Relaxed structures: Im-3m Na(100) on Pm-3m TiIr3(100)

8 cells of Na(100) on 9 of TiIr3(100), with [011] along [010]; the film is strained by −2.6% and −2.6% in the plane and +4.3% along its normal. The learned potential PET-MAD placed the film on the substrate, for up to three pairs of terminations. DFT then relaxed up to 6 Å on each side of the interface, with the rest of the substrate held and the rest of the film rigid, and the same atoms of each slab alone.

The interface (Ir81Na48Ti27), relaxed in r2SCAN+rVV10:
156
Lattice="11.5224 0 0 0 11.5224 0 0 0 35.84" pbc="T T F"
Ir 1.925 1.917 6.875
Ir 5.765 1.917 6.875
Ir 9.606 1.917 6.875
Ir 1.925 5.758 6.875
Ir 5.765 5.758 6.875
Ir 9.606 5.758 6.875
Ir 1.925 9.598 6.875
Ir 5.765 9.598 6.875
Ir 9.606 9.598 6.875
Ti 0.004 -0.001 6.981
Ti 3.844 -0.001 6.981
Ti 7.685 -0.001 6.981
Ti 0.004 3.84 6.981
Ti 3.844 3.84 6.981
Ti 7.685 3.84 6.981
Ti 0.004 7.681 6.981
Ti 3.844 7.681 6.981
Ti 7.685 7.681 6.981
Ir 1.922 -0.001 8.773
Ir 5.763 -0.001 8.773
Ir 9.604 -0.001 8.773
Ir 0.003 1.917 8.771
Ir 3.844 1.917 8.771
Ir 7.685 1.917 8.771
Ir 1.922 3.84 8.773
Ir 5.763 3.84 8.773
Ir 9.604 3.84 8.773
Ir 0.003 5.758 8.771
Ir 3.844 5.758 8.771
Ir 7.685 5.758 8.771
Ir 1.922 7.681 8.773
Ir 5.763 7.681 8.773
Ir 9.604 7.681 8.773
Ir 0.003 9.599 8.771
Ir 3.844 9.599 8.771
Ir 7.685 9.599 8.771
Ir 1.919 1.919 10.695
Ir 5.76 1.919 10.695
Ir 9.601 1.919 10.695
Ir 1.919 5.76 10.695
Ir 5.76 5.76 10.695
Ir 9.601 5.76 10.695
Ir 1.919 9.601 10.695
Ir 5.76 9.601 10.695
Ir 9.601 9.601 10.695
Ti 3.838 0 10.756
Ti 7.679 0 10.756
Ti 11.52 0 10.756
Ti 3.838 3.841 10.756
Ti 7.679 3.841 10.756
Ti 11.52 3.841 10.756
Ti 3.838 7.682 10.756
Ti 7.679 7.682 10.756
Ti 11.52 7.682 10.756
Ir 1.918 -0.001 12.628
Ir 5.762 -0.001 12.628
Ir 9.601 -0.001 12.632
Ir 3.84 1.921 12.628
Ir 7.681 1.917 12.628
Ir 11.521 1.917 12.628
Ir 1.922 3.841 12.628
Ir 5.757 3.841 12.628
Ir 9.601 3.834 12.62
Ir 0.005 5.76 12.62
Ir 3.84 5.76 12.632
Ir 7.675 5.76 12.62
Ir 1.922 7.68 12.628
Ir 5.757 7.68 12.628
Ir 9.601 7.687 12.62
Ir 3.84 9.6 12.628
Ir 7.682 9.604 12.628
Ir 11.521 9.604 12.628
Ti 3.84 -0.001 14.539
Ti -0.001 3.84 14.527
Ti 7.68 3.84 14.527
Ir 9.601 5.76 14.518
Ti -0.001 7.681 14.527
Ti 7.68 7.681 14.526
Ti 7.686 -0.001 14.566
Ti 11.516 -0.001 14.566
Ir 1.924 1.915 14.561
Ir 5.756 1.914 14.561
Ir 9.601 1.916 14.573
Ti 3.84 3.846 14.565
Ir 1.923 5.76 14.573
Ir 5.757 5.76 14.573
Ti 3.84 7.675 14.565
Ir 1.925 9.606 14.561
Ir 5.756 9.606 14.562
Ir 9.602 9.604 14.573
Ir 1.93 -0.001 16.392
Ir 5.748 -0.001 16.392
Ir 0.006 1.946 16.402
Ir 3.84 1.909 16.391
Ir 7.673 1.944 16.401
Ir 1.894 3.832 16.402
Ir 5.783 3.831 16.402
Ir 9.6 3.866 16.365
Ir 3.84 5.761 16.431
Ir 7.707 5.762 16.364
Ir 11.495 5.762 16.365
Ir 1.896 7.689 16.402
Ir 5.784 7.688 16.401
Ir 9.599 7.654 16.365
Ir 0.008 9.577 16.402
Ir 3.84 9.612 16.392
Ir 7.674 9.576 16.401
Ir 9.6 11.521 16.431
Na 0.138 0.008 18.608
Na 3.83 3.701 18.608
Na 3.848 7.821 18.609
Na 7.542 11.512 18.608
Na 9.587 2.327 18.716
Na 6.167 5.747 18.715
Na 1.514 5.772 18.715
Na 9.613 9.194 18.714
Na 9.602 5.76 18.833
Na 3.838 11.521 18.785
Na 6.559 2.718 19.172
Na 1.078 2.76 19.177
Na 1.113 8.795 19.173
Na 6.599 8.761 19.175
Na 3.841 5.754 21.312
Na 9.602 11.515 21.311
Na 3.836 2.526 22.092
Na 9.608 3.215 22.13
Na 7.068 5.744 22.126
Na 0.615 5.757 22.126
Na 9.598 8.289 22.127
Na 3.846 8.979 22.093
Na 1.306 11.513 22.092
Na 6.376 11.514 22.093
Na 0.961 2.871 24.674
Na 6.722 2.871 24.674
Na 3.841 5.752 24.674
Na 9.603 5.752 24.674
Na 0.961 8.633 24.674
Na 6.722 8.633 24.674
Na 3.841 11.513 24.674
Na 9.603 11.513 24.674
Na 3.842 2.869 26.833
Na 9.604 2.869 26.833
Na 0.962 5.75 26.833
Na 6.723 5.75 26.833
Na 3.842 8.631 26.833
Na 9.604 8.631 26.833
Na 0.962 11.511 26.833
Na 6.723 11.511 26.833
Na 0.967 2.87 29.092
Na 6.728 2.87 29.092
Na 3.847 5.75 29.092
Na 9.608 5.75 29.092
Na 0.967 8.631 29.092
Na 6.728 8.631 29.092
Na 3.847 11.511 29.092
Na 9.608 11.511 29.092

The strained slab of Im-3m Na(100) alone (Na48), relaxed in r2SCAN+rVV10:
48
Lattice="11.5224 0 0 0 11.5224 0 0 0 24" pbc="T T F"
Na 3.844 2.863 6.325
Na 9.605 2.863 6.325
Na 0.963 5.743 6.325
Na 6.724 5.743 6.325
Na 3.844 8.624 6.325
Na 9.605 8.624 6.325
Na 0.963 11.504 6.325
Na 6.724 11.504 6.325
Na 0.962 2.863 8.585
Na 6.723 2.863 8.585
Na 3.842 5.744 8.585
Na 9.603 5.744 8.585
Na 0.962 8.624 8.585
Na 6.723 8.624 8.585
Na 3.842 11.505 8.585
Na 9.603 11.505 8.585
Na 3.841 2.864 10.802
Na 9.602 2.864 10.802
Na 0.96 5.745 10.802
Na 6.722 5.745 10.802
Na 3.841 8.625 10.802
Na 9.602 8.625 10.802
Na 0.96 11.506 10.802
Na 6.722 11.506 10.802
Na 0.96 2.865 13.074
Na 6.721 2.865 13.074
Na 3.84 5.745 13.074
Na 9.602 5.745 13.074
Na 0.96 8.626 13.074
Na 6.721 8.626 13.074
Na 3.84 11.507 13.074
Na 9.602 11.507 13.074
Na 3.841 2.863 15.233
Na 9.602 2.863 15.233
Na 0.961 5.744 15.233
Na 6.722 5.744 15.233
Na 3.841 8.624 15.233
Na 9.602 8.624 15.233
Na 0.961 11.505 15.233
Na 6.722 11.505 15.233
Na 0.966 2.863 17.492
Na 6.727 2.863 17.492
Na 3.846 5.744 17.492
Na 9.607 5.744 17.492
Na 0.966 8.624 17.492
Na 6.727 8.624 17.492
Na 3.846 11.505 17.492
Na 9.607 11.505 17.492

The interface (Ir81Na48Ti27), relaxed in r2SCAN+rVV10:
156
Lattice="11.5224 0 0 0 11.5224 0 0 0 35.84" pbc="T T F"
Ir 0.002 1.923 6.725
Ir 3.843 1.923 6.725
Ir 7.684 1.923 6.725
Ir 1.927 3.839 6.725
Ir 5.767 3.839 6.725
Ir 9.608 3.839 6.725
Ir 0.002 5.763 6.725
Ir 3.843 5.763 6.725
Ir 7.684 5.763 6.725
Ir 1.927 7.68 6.725
Ir 5.767 7.68 6.725
Ir 9.608 7.68 6.725
Ir 0.002 9.604 6.725
Ir 3.843 9.604 6.725
Ir 7.684 9.604 6.725
Ir 1.927 11.521 6.725
Ir 5.767 11.521 6.725
Ir 9.608 11.521 6.725
Ir 1.921 1.919 8.53
Ir 5.762 1.919 8.53
Ir 9.603 1.919 8.53
Ir 1.921 5.76 8.53
Ir 5.762 5.76 8.53
Ir 9.603 5.76 8.53
Ir 1.921 9.601 8.53
Ir 5.762 9.601 8.53
Ir 9.603 9.601 8.53
Ti 0.002 0.002 8.552
Ti 3.843 0.002 8.552
Ti 7.684 0.002 8.552
Ti 0.002 3.843 8.552
Ti 3.843 3.843 8.552
Ti 7.684 3.843 8.552
Ti 0.002 7.684 8.552
Ti 3.843 7.684 8.552
Ti 7.684 7.684 8.552
Ir 1.921 0 10.476
Ir 5.762 0 10.476
Ir 9.603 0 10.476
Ir 0.002 1.92 10.475
Ir 3.842 1.92 10.475
Ir 7.683 1.92 10.475
Ir 1.921 3.841 10.476
Ir 5.762 3.841 10.476
Ir 9.603 3.841 10.476
Ir 0.002 5.761 10.475
Ir 3.842 5.761 10.475
Ir 7.683 5.761 10.475
Ir 1.921 7.682 10.476
Ir 5.762 7.682 10.476
Ir 9.603 7.682 10.476
Ir 0.002 9.602 10.475
Ir 3.842 9.602 10.475
Ir 7.683 9.602 10.475
Ti 3.838 0.001 12.349
Ti 7.684 -0.001 12.35
Ir 1.921 1.923 12.389
Ir 5.761 1.922 12.383
Ir 9.607 1.92 12.386
Ti 0.007 3.844 12.354
Ti 3.84 3.843 12.358
Ti 7.683 3.844 12.35
Ir 1.923 5.759 12.395
Ir 5.761 5.761 12.389
Ir 9.606 5.767 12.389
Ti -0.001 7.683 12.359
Ti 3.839 7.674 12.353
Ti 7.685 7.683 12.354
Ir 1.915 9.6 12.388
Ir 5.764 9.598 12.385
Ir 9.603 9.602 12.393
Ti -0.001 11.521 12.354
Ir 9.6 0.003 14.334
Ir 0.005 1.923 14.333
Ir 3.842 1.92 14.326
Ir 7.687 1.922 14.315
Ir 5.763 3.84 14.328
Ir 9.611 3.849 14.311
Ir 0.002 5.762 14.342
Ir 3.845 5.754 14.348
Ir 7.687 5.768 14.324
Ir 1.92 7.68 14.339
Ir 5.76 7.678 14.331
Ir 9.6 7.689 14.346
Ir 3.834 9.593 14.306
Ir 7.68 9.605 14.334
Ir 11.516 9.605 14.345
Ir 1.913 11.519 14.322
Ir 5.76 11.518 14.311
Ir 1.928 3.838 14.35
Ti 7.671 0.008 16.04
Ti 11.507 0.014 16.049
Ti 7.705 3.853 16.029
Ti 0.002 7.682 16.049
Ti 7.668 7.698 16.049
Ti 3.829 11.498 16.022
Ti 0.002 3.84 16.054
Ti 3.863 3.822 16.075
Ti 3.842 7.682 16.051
Ir 5.772 1.905 16.224
Ir 9.597 1.957 16.244
Ir 5.723 9.609 16.238
Ir 1.933 1.895 16.269
Ir 1.928 5.759 16.284
Ir 5.787 5.75 16.265
Ir 9.595 5.754 16.27
Ir 1.931 9.608 16.265
Ir 9.587 9.619 16.302
Na 4.306 1.193 18.74
Na 1.846 3.727 18.677
Na 4.005 5.875 18.689
Na 9.537 7.557 18.693
Na 0.164 9.705 18.7
Na 9.239 0.661 18.785
Na 6.496 3.273 18.756
Na 6.998 9.898 18.786
Na 9.81 4.018 18.86
Na 3.657 9.405 18.86
Na 1.073 0.97 19.102
Na 6.823 6.473 19.09
Na 1.029 6.67 19.107
Na 6.736 0.857 21.449
Na 4.167 3.481 21.423
Na 9.363 9.832 21.421
Na 3.298 0.314 22.197
Na 10.209 1.471 22.192
Na 0.914 4.056 22.247
Na 7.328 4.294 22.222
Na 9.902 6.553 22.225
Na 6.202 8.914 22.181
Na 1.091 9.231 22.235
Na 3.599 6.724 22.261
Na 1 0.879 24.9
Na 6.762 0.879 24.9
Na 3.881 3.759 24.9
Na 9.642 3.759 24.9
Na 1 6.64 24.9
Na 6.762 6.64 24.9
Na 3.881 9.521 24.9
Na 9.642 9.521 24.9
Na 3.882 0.877 27.058
Na 9.643 0.877 27.058
Na 1.001 3.757 27.058
Na 6.762 3.757 27.058
Na 3.882 6.638 27.058
Na 9.643 6.638 27.058
Na 1.001 9.519 27.058
Na 6.762 9.519 27.058
Na 1.006 0.877 29.318
Na 6.767 0.877 29.318
Na 3.887 3.758 29.318
Na 9.648 3.758 29.318
Na 1.006 6.638 29.318
Na 6.767 6.638 29.318
Na 3.887 9.519 29.318
Na 9.648 9.519 29.318
